Relaxed surfaces of Na2MgHfP2SO12 (Cc)

Miller indices refer to the conventional cell with roughly a = 15.3 Å, b = 8.9 Å, c = 9.1 Å, beta = 124.0°. A slab's termination, or an adsorbate's site, needn't be the most stable one. Unless it was free, the lattice is the bulk crystal's, which may come from another functional.

A (11-1) slab (4 Hf, 4 Mg, 8 Na, 48 O, 8 P and 4 S atoms), relaxed in r2SCAN with the first 29 atoms held:
76
Lattice="8.8018 0 0 -0.0679 8.9364 0 0 0 27.4781" pbc="T T F"
O 2.603 5.648 11.404
O 4.317 4.014 11.641
O 1.724 8.401 11.632
Hf 0.757 6.561 11.946
Hf 5.207 2.078 11.968
P 8.385 3.267 12.426
O -0.001 4.772 12.368
O 8.016 7.742 12.547
P 6.444 7.892 12.496
O 6.338 0.52 12.583
O 6.82 3.286 12.565
O 0.135 2.575 13.663
Na 5.428 4.969 13.669
O 5.845 7.197 13.684
Na 1.15 0.414 13.794
O 4.603 2.342 13.891
O 1.512 6.89 13.939
Na 6.885 1.994 14.689
O 1.627 4.703 14.965
S 2.092 6.071 15.043
O 3.556 6.107 14.965
P 3.938 1.604 15.121
O 2.45 1.78 15.054
O 4.416 0.185 15.162
Mg 0.857 2.915 15.62
Mg 5.218 7.389 15.611
O 8.666 0.978 15.918
O 6.093 5.488 15.907
O 7.807 3.661 16.016
O 5.862 2.198 7.607
O 0.316 6.588 7.627
Na 1.725 8.18 7.909
Na 6.069 4.203 8.606
O 6.061 0.045 8.711
S 6.462 1.447 8.685
O 7.943 1.53 8.679
P 8.326 5.972 8.735
O 6.813 6.26 8.678
O 8.511 4.447 8.887
Mg 5.242 7.254 9.445
Mg 0.696 2.832 9.451
O 1.714 0.951 9.599
O 4.257 5.361 9.645
O 3.359 8.085 9.668
O 6.008 2.097 10.008
O 2.555 3.692 9.977
O 0.06 6.641 10.105
P 2.656 0.154 10.51
Na 8.41 0.188 10.515
S 3.407 4.674 10.627
O -0.017 2.497 11.2
O 5.934 7.386 11.195
O 3.623 1.079 11.302
O 4.565 2.439 16.294
O 1.638 6.81 16.273
O 6.955 8.231 16.259
P 7.07 4.738 16.782
S 7.814 0.303 16.916
O 8.075 5.714 17.51
O 4.389 7.414 17.538
O 6.969 1.289 17.646
O 1.613 3.018 17.559
O 6.311 4.061 17.999
O 8.609 8.602 17.978
Hf 5.132 2.381 18.102
Hf 0.906 6.724 18.069
O 4.243 0.72 18.724
P 2.122 3.648 18.844
O 3.72 3.584 18.846
O 1.866 5.208 18.816
O 2.29 8.032 18.802
P 3.892 8.101 18.799
Na 4.9 5.591 19.019
Na 1.323 1.061 19.187
O 1.588 3.035 20.086
O 4.434 7.509 20.052

A (010) slab (6 Hf, 6 Mg, 12 Na, 72 O, 12 P and 6 S atoms), relaxed in r2SCAN with the first 50 atoms held:
114
Lattice="8.9414 0 0 -0.2675 12.4927 0 0 0 29.5696" pbc="T T F"
O 2.937 4.376 11.932
O 0.189 0.364 11.97
Na 4.373 6.256 11.951
O 4.997 9.29 11.968
O 6.876 7.651 12.141
P 1.459 8.629 12.201
P 5.929 8.629 12.936
O 2.405 7.651 12.996
O 4.66 0.364 13.167
O 7.408 4.376 13.205
Na -0.098 6.256 13.186
O 0.526 9.29 13.169
S 0.262 0.545 13.45
P 2.692 4.261 13.429
O 1.703 0.426 13.806
O 8.678 1.837 13.833
O 1.235 4.448 13.772
O 5.114 7.619 13.838
O 6.705 9.561 13.82
O 3.216 2.905 14.002
O 3.57 5.36 14.128
O 8.177 11.973 14.114
Na 5.76 11.426 14.696
Hf 3.46 1.101 14.8
Mg 8.603 3.654 14.791
Hf 3.327 7.347 14.77
Mg 8.469 9.9 14.779
Na 5.894 5.179 14.873
O 3.436 11.607 15.442
O 8.311 5.726 15.456
O 3.083 9.151 15.568
O 5.247 1.373 15.731
O 6.839 3.314 15.75
O 8.544 8.084 15.736
O 1.569 6.672 15.764
O 1.101 10.695 15.798
S 0.128 6.792 16.12
P 2.558 10.507 16.141
Na 0.036 0.01 16.384
O 0.66 3.044 16.4
O 4.526 6.61 16.403
O 7.274 10.622 16.365
O 2.539 1.405 16.573
P 6.063 2.382 16.633
O 7.01 1.405 17.429
P 1.592 2.382 17.369
Na 4.507 0.01 17.618
O 5.13 3.044 17.601
O 0.055 6.61 17.599
O 2.803 10.622 17.637
Na 0.148 11.937 6.932
O 1.854 1.151 7.407
O 7.53 10.424 7.455
O 4.471 6.911 7.591
P 1.514 1.786 8.705
O -0.017 2.286 8.742
P 6.965 10.45 8.832
S 4.602 6.706 8.991
O 5.479 10.28 9.036
O 2.418 2.9 9.247
O 6.102 6.777 9.392
O 4.111 5.391 9.464
O 7.433 11.835 9.478
O 7.663 9.294 9.714
O 1.301 0.701 9.845
O 3.943 7.729 9.848
Hf 8.222 1.09 10.251
Mg 4.132 9.719 10.346
Mg 4.004 3.586 10.421
Na 0.977 4.255 10.358
Hf 7.723 7.451 10.404
O 8.003 5.393 10.989
O 4.057 11.841 11.011
O 4.164 1.729 11.227
O 7.946 2.927 11.182
O 5.757 4.212 11.3
O 0.629 7.647 11.285
O 2.262 9.568 11.322
Na 1.8 11.73 11.305
O 6.327 0.673 11.445
S 4.88 0.534 11.664
P 7.216 4.202 11.693
S 4.746 6.78 17.906
P 7.083 10.448 17.877
O 6.193 6.919 18.125
O 2.396 3.321 18.248
O 0.763 1.401 18.285
Na 1.933 5.484 18.265
O 4.031 7.975 18.343
O 5.623 10.458 18.27
O 7.813 9.174 18.388
O 4.19 5.595 18.559
O 7.869 11.639 18.581
Mg 3.871 9.832 19.149
Hf 7.856 1.204 19.165
Mg 4.265 3.472 19.224
Na 0.843 10.502 19.212
Hf 8.088 7.336 19.319
O 4.077 1.482 19.722
O 1.168 6.947 19.725
O 7.797 3.048 19.856
O 7.567 5.589 20.092
O 3.977 11.637 20.106
O 6.236 0.531 20.178
O 2.285 9.146 20.322
O 5.613 4.033 20.534
S 4.735 0.459 20.579
P 7.098 4.203 20.737
O -0.15 8.532 20.827
P 1.38 8.032 20.864
O 4.605 0.665 21.978
O 7.664 4.177 22.114
O 1.721 7.397 22.162
Na 0.282 5.691 22.637

A (10-1) slab (6 Hf, 6 Mg, 12 Na, 72 O, 12 P and 6 S atoms), relaxed in r2SCAN with the first 38 atoms held:
114
Lattice="8.8646 0 0 0 12.4956 0 0 0 28.131" pbc="T T F"
O 5.978 0.701 11.97
O 7.319 6.948 11.97
Mg 6.643 2.779 12.217
Mg 6.654 9.027 12.217
O 7.6 4.597 12.253
O 5.697 10.844 12.253
Na 8.247 0.182 12.514
Na 5.05 6.43 12.514
O 0.598 6.08 12.674
O 3.834 12.327 12.674
S 7.983 5.9 12.751
S 5.314 12.147 12.751
O 5.033 3.41 13.202
O 8.264 9.658 13.202
O 3.163 5.083 13.283
O 1.27 11.331 13.283
O 7.661 2.018 13.807
O 5.636 8.266 13.807
Na 2.305 1.291 14.011
Na 2.128 7.539 14.011
P 4.064 4.092 14.12
P 0.368 10.339 14.12
O 7.628 6.05 14.189
O 5.669 12.298 14.189
O 3.181 3.177 14.916
O 1.251 9.424 14.916
O 4.86 5.089 15.046
O 8.437 11.337 15.046
P 8.004 2.237 15.26
P 5.293 8.484 15.26
O 0.636 2.127 15.507
O 3.796 8.375 15.507
O 7.431 3.604 15.755
O 5.866 9.851 15.755
Hf 6.633 5.412 15.96
Hf 6.664 11.66 15.96
O 7.305 1.157 16.161
O 5.992 7.404 16.161
O 2.623 0.786 7.582
O 1.809 7.034 7.582
O 1.741 4.635 7.71
O 2.691 10.883 7.71
O 8.528 5.936 7.895
O 4.769 12.184 7.895
Na 0.432 0.161 8.229
Mg 2.52 2.791 8.224
S 1.07 5.874 8.176
Na 4 6.409 8.229
Mg 1.912 9.038 8.224
S 3.363 12.121 8.176
O 4.305 3.383 8.435
O 0.127 9.63 8.435
O 5.747 5.34 9.154
O 7.55 11.588 9.154
O 1.156 2.1 9.397
O 3.276 8.348 9.397
Na 6.125 0.84 9.577
P 5.007 4.1 9.6
Na 7.172 7.088 9.577
P 8.29 10.348 9.6
O 1.27 5.95 9.685
O 3.163 12.198 9.685
O 5.77 3.096 10.427
O 7.527 9.344 10.427
O 3.792 4.689 10.488
O 0.64 10.937 10.488
P 0.791 2.168 10.876
P 3.641 8.416 10.876
O 8.176 1.981 11.075
O 5.121 8.229 11.075
O 1.322 3.496 11.471
Hf 2.216 5.289 11.456
O 3.111 9.744 11.471
Hf 2.216 11.537 11.456
O 1.525 1.028 11.666
O 2.908 7.276 11.666
O 2.938 0.84 16.448
O 1.138 4.73 16.38
O 1.494 7.087 16.448
O 3.294 10.978 16.38
Mg 2.133 2.956 16.635
Mg 2.299 9.204 16.635
Na 0.654 0.282 16.833
Na 3.778 6.529 16.833
S 0.81 5.96 17.073
O 8.215 6.196 17.093
S 3.623 12.208 17.073
O 5.082 12.444 17.093
O 5.711 5.188 17.805
O 7.586 11.435 17.805
O 3.336 4.413 17.975
O 1.096 10.661 17.975
O 1.426 2.09 18.297
O 3.006 8.338 18.297
O 5.24 2.754 18.418
O 8.057 9.001 18.418
P 4.817 4.153 18.545
O 1.162 5.849 18.526
P 8.48 10.4 18.545
O 3.27 12.097 18.526
Na 6.838 1.317 18.727
Na 6.459 7.565 18.727
P 1.055 2.096 19.784
Hf 2.571 5.113 19.821
P 3.377 8.344 19.784
Hf 1.861 11.361 19.821
O 8.456 2.094 20.034
O 4.55 4.706 19.983
O 4.841 8.342 20.034
O 8.747 10.954 19.983
O 1.718 0.793 20.43
O 1.752 3.397 20.417
O 2.715 7.041 20.43
O 2.68 9.645 20.417

A (100) slab (4 Hf, 4 Mg, 8 Na, 48 O, 8 P and 4 S atoms), relaxed in r2SCAN with the first 30 atoms held:
76
Lattice="8.8646 0 0 0 8.9414 0 0 0 27.1265" pbc="T T F"
O 8.264 0.66 11.064
O 0.601 5.13 11.064
Mg 2.21 4.132 11.674
Mg 6.654 8.603 11.674
P 5.293 2.692 12.281
P 3.572 7.163 12.281
O 3.796 2.937 12.396
O 5.069 7.408 12.396
O 5.636 1.235 12.468
O 3.229 5.706 12.468
Na 2.128 1.423 13.199
Na 6.737 5.894 13.199
O 5.992 3.57 13.38
O 2.873 8.041 13.38
O 1.545 3.84 13.746
O 7.319 8.311 13.746
Na 3.815 4.373 14.276
Na 5.05 8.844 14.276
O 0.598 0.055 14.63
O 8.266 4.526 14.63
O 7.628 1.569 14.692
O 1.237 6.04 14.692
S 7.983 0.128 14.812
S 0.881 4.599 14.812
Hf 6.633 3.327 15.367
Hf 2.231 7.797 15.367
O 3.163 0.643 15.639
O 5.702 5.114 15.639
O 4.86 2.405 15.671
O 4.005 6.876 15.671
O 2.931 4.265 7.308
O 5.934 8.736 7.308
O 5.434 1.987 8.184
O 3.431 6.458 8.184
O 3.76 0.291 8.303
O 5.105 4.761 8.303
S 5.247 0.497 8.366
S 3.617 4.968 8.366
Na 1.117 3.744 8.674
Na 7.747 8.215 8.674
O 1.03 0.539 9.154
O 8.191 2.299 9.166
Hf 6.523 3.471 9.161
O 7.835 5.01 9.154
O 0.674 6.769 9.166
Hf 2.342 7.942 9.161
O 5.744 0.106 9.688
O 3.121 4.576 9.688
P 0.26 1.485 10.167
P 8.605 5.956 10.167
O 1.267 2.41 10.804
O 7.598 6.881 10.804
O 5.836 3.25 10.893
O 3.029 7.72 10.893
O 1.283 4.024 16.056
O 7.581 8.495 16.056
P 4.09 1.436 16.678
P 4.775 5.907 16.678
O 7.429 3.067 17.073
O 1.436 7.538 17.073
O 5.084 0.468 17.236
O 3.781 4.939 17.236
O 3.222 2.195 17.638
O 5.643 6.666 17.638
Mg 2.103 3.966 17.908
Mg 6.762 8.437 17.908
P 7.972 2.547 18.546
O 0.626 2.759 18.503
P 0.892 7.018 18.546
O 8.238 7.229 18.503
O 7.671 1.064 18.581
O 1.194 5.535 18.581
Na 1.764 0.995 19.187
Na 7.101 5.465 19.187
O 7.25 3.371 19.554
O 1.615 7.842 19.554
